Relaxed structures: Pnnm NiSb2(101) on P63/mmc Dy(10-11)

4 cells of NiSb2(101) on 7 of Dy(10-11), with [10-1] along [10-1-2]; the film is strained by +0.6% and −0.9% in the plane and +0.3% along its normal. The learned potential PET-MAD placed the film on the substrate, for up to three pairs of terminations. DFT then relaxed up to 6 Å on each side of the interface, with the rest of the substrate held and the rest of the film rigid, and the same atoms of each slab alone.

The interface (70 Dy, 32 Ni and 64 Sb atoms), relaxed in r2SCAN+rVV10:
166
Lattice="0 12.7716 0 -12.6696 -6.3858 0 0 0 38.4" pbc="T T F"
Dy -12.667 -5.386 7.252
Dy -10.857 1 7.252
Dy -7.237 1 7.252
Dy -3.617 1 7.252
Dy -9.047 7.386 7.252
Dy -5.427 7.386 7.252
Dy -1.807 7.386 7.252
Dy -9.053 -1.951 7.697
Dy -5.433 -1.951 7.697
Dy -10.863 4.435 7.697
Dy -7.243 4.435 7.697
Dy -3.623 4.435 7.697
Dy -0.003 4.435 7.697
Dy -1.813 10.82 7.697
Dy -10.86 -3.901 9.872
Dy -9.05 2.484 9.872
Dy -5.43 2.484 9.872
Dy -1.81 2.484 9.872
Dy -7.24 8.87 9.872
Dy -3.62 8.87 9.872
Dy -0.001 8.87 9.872
Dy -10.861 -0.464 10.351
Dy -7.241 -0.464 10.351
Dy -3.621 -0.464 10.351
Dy -9.05 5.921 10.351
Dy -5.431 5.921 10.351
Dy -1.811 5.921 10.351
Dy -0.001 12.307 10.351
Dy -9.05 -2.379 12.696
Dy -5.43 -2.379 12.696
Dy -10.86 4.006 12.696
Dy -7.24 4.006 12.696
Dy -3.62 4.006 12.696
Dy 0 4.006 12.696
Dy -1.81 10.392 12.696
Dy -10.86 -5.316 13.151
Dy -9.05 1.07 13.151
Dy -5.43 1.07 13.151
Dy -1.81 1.07 13.151
Dy -7.24 7.456 13.151
Dy -3.62 7.456 13.151
Dy 0 7.456 13.151
Dy -7.202 -0.817 15.198
Dy -12.634 5.706 15.264
Dy -10.806 -0.821 15.428
Dy -5.392 5.589 15.365
Dy -3.69 -0.956 15.649
Dy -1.905 5.493 15.622
Dy -7.15 2.449 15.672
Dy -9.072 5.465 15.685
Dy -5.382 8.832 15.733
Dy -9.071 -3.706 15.816
Dy -10.857 2.555 15.813
Dy -3.672 2.569 15.797
Dy -1.875 8.872 15.859
Dy -12.542 -3.678 16.237
Dy -6.574 -2.092 18.045
Dy -8.837 0.583 17.979
Dy -1.783 0.725 17.963
Dy -7.45 7.445 18.049
Dy -0.081 10.635 18.046
Dy -6.331 4.286 18.149
Dy -12.555 0.542 18.275
Dy -5.189 0.732 18.582
Dy -3.942 6.896 18.74
Dy -10.802 6.819 18.803
Dy -9.944 -2.502 19.043
Dy -3.052 3.622 18.997
Dy -3.277 10.239 19.041
Dy -9.714 3.473 19.167
Sb -0.089 2.728 19.806
Sb -7.598 -0.603 20.542
Sb -7.714 5.765 20.539
Sb -6.225 8.956 20.483
Sb -6.302 2.681 20.624
Sb -1.451 5.801 20.618
Sb -0.05 9.056 20.577
Sb -1.169 12.173 20.562
Sb -10.616 0.578 20.688
Ni -11.809 -1.6 21.136
Ni -2.175 1.681 21.07
Ni -8.567 8.064 21.147
Ni -5.337 -1.545 21.153
Ni -8.478 1.68 21.241
Ni -11.614 4.832 21.241
Ni -5.361 4.912 21.216
Ni -2.248 8.086 21.272
Sb -4.411 0.749 21.786
Sb -10.84 7.232 21.868
Sb -4.482 7.185 21.911
Sb -9.508 -2.463 22.023
Sb -3.153 3.928 22.012
Sb -3.09 10.384 22.031
Sb -9.423 3.961 22.082
Sb -1.256 1.653 23.521
Sb -6.24 -1.564 23.602
Sb -12.577 -1.524 23.576
Sb -7.61 1.608 23.646
Sb -12.561 4.835 23.642
Sb -6.244 4.832 23.638
Sb -7.648 8.018 23.576
Sb -1.234 8.017 23.643
Ni -11.684 -5.626 24.308
Ni -8.527 -2.458 24.346
Ni -5.328 0.724 24.302
Ni -2.171 3.924 24.343
Ni -5.357 7.136 24.33
Ni -11.722 0.707 24.417
Ni -8.503 3.927 24.379
Ni -2.169 10.318 24.355
Sb -10.844 -3.322 25.027
Sb -9.426 -0.146 24.994
Sb -3.027 -0.113 24.994
Sb -10.815 3.009 25.002
Sb -4.475 3.031 25.027
Sb -3.052 6.249 25.014
Sb -9.395 6.259 25.015
Sb -4.482 9.441 25.034
Sb -12.59 -5.7 26.731
Sb -7.633 -2.506 26.731
Sb -12.59 0.686 26.731
Sb -6.255 0.686 26.731
Sb -7.633 3.88 26.731
Sb -1.299 3.88 26.731
Sb -6.255 7.072 26.731
Sb -1.299 10.266 26.731
Ni -11.717 -3.407 27.432
Ni -8.507 -0.211 27.431
Ni -2.172 -0.211 27.431
Ni -11.717 2.979 27.432
Ni -5.383 2.979 27.432
Ni -8.507 6.174 27.431
Ni -2.172 6.174 27.431
Ni -5.383 9.364 27.432
Sb -9.447 -4.313 28.028
Sb -10.778 -1.12 28.03
Sb -4.443 -1.12 28.03
Sb -9.447 2.073 28.028
Sb -3.112 2.073 28.028
Sb -10.778 5.266 28.03
Sb -4.443 5.266 28.03
Sb -3.112 8.459 28.028
Sb -12.568 -3.675 29.917
Sb -7.652 -0.479 29.918
Sb -1.317 -0.479 29.918
Sb -12.568 2.711 29.917
Sb -6.234 2.711 29.917
Sb -7.652 5.907 29.918
Sb -1.317 5.907 29.918
Sb -6.234 9.097 29.917
Ni -11.642 -1.354 30.311
Ni -5.307 -1.354 30.311
Ni -8.581 1.84 30.307
Ni -2.246 1.84 30.307
Ni -11.642 5.032 30.311
Ni -5.307 5.032 30.311
Ni -8.581 8.226 30.307
Ni -2.246 8.226 30.307
Sb -9.481 -2.355 31.1
Sb -10.739 0.837 31.109
Sb -4.404 0.837 31.109
Sb -9.481 4.031 31.1
Sb -3.146 4.031 31.1
Sb -10.739 7.223 31.109
Sb -4.404 7.223 31.109
Sb -3.146 10.417 31.1

The strained slab of Pnnm NiSb2(101) alone (32 Ni and 64 Sb atoms), relaxed in r2SCAN+rVV10:
96
Lattice="0 12.7716 0 -12.6696 -6.3858 0 0 0 24" pbc="T T F"
Sb -12.601 -3.43 6.848
Sb -7.581 -0.236 6.838
Sb -1.246 -0.236 6.838
Sb -12.601 2.956 6.848
Sb -6.266 2.956 6.848
Sb -7.581 6.149 6.838
Sb -1.246 6.149 6.838
Sb -6.266 9.342 6.848
Ni -11.726 -1.243 7.584
Ni -5.391 -1.242 7.584
Ni -8.455 1.95 7.589
Ni -2.121 1.95 7.589
Ni -11.726 5.143 7.584
Ni -5.391 5.143 7.584
Ni -8.455 8.336 7.589
Ni -2.12 8.336 7.589
Sb -10.792 -5.327 7.956
Sb -9.387 -2.132 7.955
Sb -10.793 1.058 7.956
Sb -4.458 1.058 7.956
Sb -9.387 4.253 7.955
Sb -3.053 4.253 7.955
Sb -4.458 7.444 7.956
Sb -3.053 10.639 7.955
Sb -12.608 -1.521 9.834
Sb -6.274 -1.521 9.834
Sb -7.566 1.674 9.837
Sb -1.232 1.675 9.837
Sb -12.608 4.865 9.834
Sb -6.274 4.865 9.834
Sb -7.566 8.06 9.837
Sb -1.232 8.06 9.837
Ni -11.647 -5.633 10.458
Ni -8.533 -2.439 10.455
Ni -11.647 0.752 10.458
Ni -5.312 0.752 10.458
Ni -8.533 3.947 10.455
Ni -2.198 3.947 10.455
Ni -5.312 7.138 10.458
Ni -2.198 10.333 10.455
Sb -10.789 -3.34 11.135
Sb -9.389 -0.143 11.132
Sb -3.054 -0.143 11.132
Sb -10.789 3.046 11.135
Sb -4.455 3.046 11.135
Sb -9.389 6.243 11.132
Sb -3.055 6.243 11.132
Sb -4.455 9.432 11.135
Sb -12.57 -5.72 12.851
Sb -7.613 -2.526 12.852
Sb -12.57 0.666 12.851
Sb -6.236 0.666 12.851
Sb -7.613 3.86 12.852
Sb -1.279 3.86 12.852
Sb -6.236 7.052 12.851
Sb -1.279 10.246 12.852
Ni -11.697 -3.427 13.552
Ni -8.487 -0.232 13.552
Ni -2.152 -0.232 13.552
Ni -11.697 2.959 13.552
Ni -5.363 2.958 13.552
Ni -8.487 6.154 13.552
Ni -2.152 6.154 13.552
Ni -5.363 9.344 13.552
Sb -9.427 -4.333 14.149
Sb -9.427 2.053 14.149
Sb -3.092 2.053 14.149
Sb -3.092 8.439 14.149
Sb -10.758 -1.14 14.151
Sb -4.423 -1.14 14.151
Sb -10.758 5.245 14.151
Sb -4.423 5.245 14.151
Sb -12.548 -3.695 16.037
Sb -7.632 -0.499 16.038
Sb -1.297 -0.499 16.038
Sb -12.548 2.691 16.037
Sb -6.214 2.691 16.037
Sb -7.632 5.886 16.038
Sb -1.297 5.886 16.038
Sb -6.214 9.076 16.037
Ni -11.622 -1.374 16.431
Ni -5.287 -1.374 16.431
Ni -8.561 1.82 16.427
Ni -2.226 1.82 16.427
Ni -11.622 5.012 16.431
Ni -5.287 5.012 16.431
Ni -8.561 8.206 16.427
Ni -2.226 8.206 16.427
Sb -9.461 -2.375 17.22
Sb -10.719 0.817 17.23
Sb -4.385 0.817 17.23
Sb -9.461 4.011 17.22
Sb -3.126 4.011 17.22
Sb -10.719 7.203 17.23
Sb -4.385 7.203 17.23
Sb -3.126 10.397 17.22
